Relaxed structures: P-3m1 CaI2(0001) on Cmc21 ZrGeTe4(010)

5 cells of CaI2(0001) on 2 of ZrGeTe4(010), with [1-100] along [100]; the film is strained by +3.1% and −0.8% in the plane and −1.5% along its normal. The learned potential PET-MAD placed the film on the substrate, for up to three pairs of terminations. DFT then relaxed up to 6 Å on each side of the interface, with the rest of the substrate held and the rest of the film rigid, and the same atoms of each slab alone.

The interface (15 Ca, 12 Ge, 30 I, 48 Te and 12 Zr atoms), relaxed in r2SCAN+rVV10:
117
Lattice="-7.9903 0 0 -3.9951 -11.0912 0 0 0 57.6" pbc="T T F"
Te -7.984 -0.366 6.812
Te -3.989 -0.366 6.812
Te -7.988 -9.011 8.05
Te -3.993 -9.011 8.05
Te -5.997 -3.047 8.407
Te -2.002 -3.047 8.407
Zr -9.986 -11.069 8.933
Zr -5.991 -11.069 8.933
Te -9.989 -6.395 10.052
Te -5.994 -6.395 10.052
Ge -7.992 -3.4 10.168
Ge -3.997 -3.4 10.168
Ge -9.988 -8.96 10.852
Ge -5.993 -8.96 10.852
Te -7.987 -0.834 10.97
Te -3.992 -0.834 10.97
Zr -7.99 -5.539 12.077
Zr -3.995 -5.539 12.077
Te -7.99 -8.571 12.596
Te -3.995 -8.571 12.596
Te -5.993 -3.478 12.928
Te -1.998 -3.478 12.928
Te -9.988 -5.872 14.261
Te -5.993 -5.872 14.261
Te -5.993 -0.327 14.854
Te -1.998 -0.327 14.854
Te -9.988 -9.024 16.187
Te -5.993 -9.024 16.187
Te -7.99 -3.026 16.52
Te -3.995 -3.026 16.52
Zr -7.99 -11.085 17.038
Zr -3.995 -11.085 17.038
Te -7.99 -6.396 18.171
Te -3.995 -6.396 18.171
Ge -5.993 -3.427 18.27
Ge -1.998 -3.427 18.27
Ge -7.99 -8.972 18.973
Ge -3.995 -8.972 18.973
Te -5.993 -0.85 19.072
Te -1.998 -0.85 19.072
Zr -5.993 -5.539 20.205
Zr -1.998 -5.539 20.205
Te -9.988 -8.571 20.723
Te -5.993 -8.571 20.723
Te -7.99 -3.478 21.056
Te -3.995 -3.478 21.056
Te -7.99 -5.872 22.389
Te -3.995 -5.872 22.389
Te -7.99 -0.327 22.982
Te -3.995 -0.327 22.982
Te -7.99 -9.024 24.315
Te -3.995 -9.024 24.315
Te -5.993 -3.026 24.647
Te -1.998 -3.026 24.647
Zr -9.988 -11.087 25.165
Zr -5.994 -11.087 25.165
Te -9.983 -6.407 26.252
Te -5.998 -6.407 26.252
Ge -7.991 -3.409 26.398
Ge -3.996 -3.403 26.395
Ge -9.991 -8.969 27.088
Ge -6 -8.969 27.088
Te -7.987 -0.845 27.201
Te -3.991 -0.842 27.201
Zr -7.994 -5.534 28.286
Zr -3.998 -5.529 28.267
Te -4.001 -8.589 28.85
Te -7.996 -8.588 28.855
Te -5.999 -3.481 29.218
Te -2 -3.481 29.219
Te -10.014 -5.943 30.395
Te -5.971 -5.941 30.396
I -8.056 -10.114 33.388
I -4.011 -3.538 33.444
I -8.062 -1.323 33.382
I -4.006 -7.924 33.468
I -8.007 -5.713 33.649
Ca -5.407 -10.17 35.125
Ca -5.407 -1.283 35.106
Ca -9.383 -7.967 35.271
Ca -5.347 -5.717 35.279
Ca -1.405 -3.472 35.257
I -10.778 -10.209 36.914
I -2.798 -1.243 36.914
I -6.714 -7.988 36.962
I -2.734 -5.719 37.008
I -6.721 -3.449 36.955
I -8.145 -10.157 40.365
I -4.15 -7.939 40.365
I -8.145 -5.72 40.365
I -4.15 -3.502 40.365
I -8.145 -1.284 40.365
Ca -5.501 -10.155 42.119
Ca -9.496 -7.937 42.119
Ca -5.501 -5.719 42.119
Ca -1.506 -3.501 42.119
Ca -5.501 -1.282 42.119
I -10.848 -10.154 43.874
I -6.852 -7.936 43.874
I -2.857 -5.717 43.874
I -6.852 -3.499 43.874
I -2.857 -1.281 43.874
I -8.223 -10.158 47.312
I -4.228 -7.94 47.312
I -8.223 -5.722 47.312
I -4.228 -3.503 47.312
I -8.223 -1.285 47.312
Ca -5.583 -10.159 49.068
Ca -9.578 -7.941 49.068
Ca -5.583 -5.723 49.068
Ca -1.587 -3.504 49.068
Ca -5.583 -1.286 49.068
I -10.931 -10.157 50.815
I -6.936 -7.939 50.815
I -2.941 -5.721 50.815
I -6.936 -3.502 50.815
I -2.941 -1.284 50.815

The strained slab of P-3m1 CaI2(0001) alone (15 Ca and 30 I atoms), relaxed in r2SCAN+rVV10:
45
Lattice="-7.9903 0 0 -3.9951 -11.0912 0 0 0 30.72" pbc="T T F"
I -8.06 -10.146 6.664
I -4.066 -7.929 6.668
I -8.058 -5.705 6.671
I -4.064 -3.491 6.671
I -8.065 -1.277 6.665
Ca -5.418 -10.149 8.411
Ca -9.415 -7.926 8.409
Ca -5.42 -5.708 8.42
Ca -1.425 -3.487 8.419
Ca -5.422 -1.272 8.41
I -10.77 -10.143 10.162
I -6.777 -7.928 10.165
I -2.781 -5.708 10.168
I -6.776 -3.489 10.172
I -2.783 -1.276 10.165
I -8.177 -10.157 13.606
I -4.182 -7.939 13.606
I -8.177 -5.72 13.606
I -4.182 -3.502 13.606
I -8.177 -1.284 13.606
Ca -5.533 -10.155 15.36
Ca -9.528 -7.937 15.36
Ca -5.533 -5.719 15.36
Ca -1.538 -3.501 15.36
Ca -5.533 -1.282 15.36
I -10.879 -10.154 17.114
I -6.884 -7.936 17.114
I -2.889 -5.718 17.114
I -6.884 -3.499 17.114
I -2.889 -1.281 17.114
I -8.254 -10.158 20.553
I -4.259 -7.94 20.553
I -8.254 -5.722 20.553
I -4.259 -3.504 20.553
I -8.254 -1.285 20.553
Ca -5.614 -10.159 22.309
Ca -9.609 -7.941 22.309
Ca -5.614 -5.723 22.309
Ca -1.619 -3.505 22.309
Ca -5.614 -1.286 22.309
I -10.963 -10.157 24.056
I -6.968 -7.939 24.056
I -2.972 -5.721 24.056
I -6.968 -3.502 24.056
I -2.972 -1.284 24.056
